Relaxed point defects in HfGeO4 (I41/amd)

Each is one defect in a periodic cell, named by the atoms that it adds and removes. Nearby atoms may have rearranged, and its site needn't be the most stable one. Unless it was free, the lattice is the bulk crystal's, which may come from another functional.

One O vacancy (Ge16Hf16O63), relaxed in r2SCAN:
95
Lattice="6.6712 -6.6712 6.2579 13.3423 0 12.5159 -13.3423 13.3423 0" pbc="T T T"
O -11.272 11.697 0.444
O -4.59 5.006 0.451
O -6.671 7.095 1.122
Ge 0 1.297 2.206
Ge -6.671 8.355 2.314
Hf -3.34 5.003 2.36
Hf -9.999 11.677 2.355
O -1.233 1.659 3.523
O 1.233 1.659 3.523
O -7.918 8.353 3.544
O -5.425 8.353 3.544
O 3.338 -2.925 4.274
O 3.325 -0.425 4.269
O -3.341 3.757 4.272
O -3.329 6.259 4.271
O 0 3.763 5.131
O -6.671 10.456 5.091
Hf 0 1.671 5.378
Hf -6.671 8.432 5.413
Ge 3.33 -1.671 5.487
Ge -3.345 5.008 5.484
O 2.077 1.672 5.819
O -4.604 8.31 5.831
O 4.589 -1.691 6.69
O -2.093 5.01 6.692
O 2.093 5.01 6.692
O -4.589 11.651 6.69
Ge 3.328 1.67 7.035
Hf 0 5.008 7.026
Ge -3.348 8.346 7.043
Hf 6.671 -1.752 7.065
O 6.671 -3.878 7.359
O 6.671 0.378 7.397
O 0 2.945 7.387
O 0 7.101 7.39
O 3.331 2.923 8.25
O -3.358 7.087 8.25
O 3.336 0.419 8.252
O -3.317 9.596 8.254
Ge 6.671 1.616 8.61
Hf 3.328 5.006 8.613
Ge 0 8.347 8.619
Hf -3.331 11.674 8.618
O 5.419 -1.687 8.954
O 7.924 -1.687 8.954
O -1.253 5.026 8.953
O 1.253 5.026 8.953
O 5.419 1.664 9.819
O 7.923 1.664 9.819
O -1.257 8.33 9.825
O 1.257 8.33 9.825
Hf 9.959 -5.002 10.164
Ge 6.671 -1.683 10.163
Hf 3.34 1.665 10.166
Ge 0 5.056 10.155
O 10.012 -2.914 10.53
O 10 -0.412 10.529
O 3.333 3.746 10.532
O 3.346 6.247 10.527
O 6.671 -0.416 11.368
O 6.671 3.737 11.401
O 0 6.263 11.394
O 0 10.452 11.411
Ge 10.017 -1.663 11.742
Ge 3.341 5 11.745
Hf 0 8.325 11.724
Hf 6.671 1.664 11.751
O 11.258 -4.998 12.093
O 4.578 1.674 12.091
O 8.764 1.674 12.091
O 2.085 8.344 12.093
O 11.272 -1.645 12.96
O 4.59 5.006 12.967
Hf 13.342 -1.754 13.348
Ge 10.019 1.674 13.301
Hf 6.671 5.021 13.33
Ge 3.344 8.341 13.293
O 13.342 -3.783 13.657
O 6.671 2.938 13.679
O 10.029 0.416 14.508
O 9.988 2.925 14.512
O 3.336 7.09 14.51
O 3.34 9.595 14.508
O 12.097 -1.706 15.219
O 14.587 -1.706 15.219
O 5.425 5.064 15.272
O 7.917 5.064 15.272
Hf 16.674 -5.006 16.424
Ge 13.342 -1.694 16.445
Hf 10.055 1.669 16.422
Ge 6.671 5.078 16.499
O 13.342 -0.435 17.639
O 6.671 6.299 17.791
O 17.946 -5.033 18.347
O 11.266 1.672 18.334
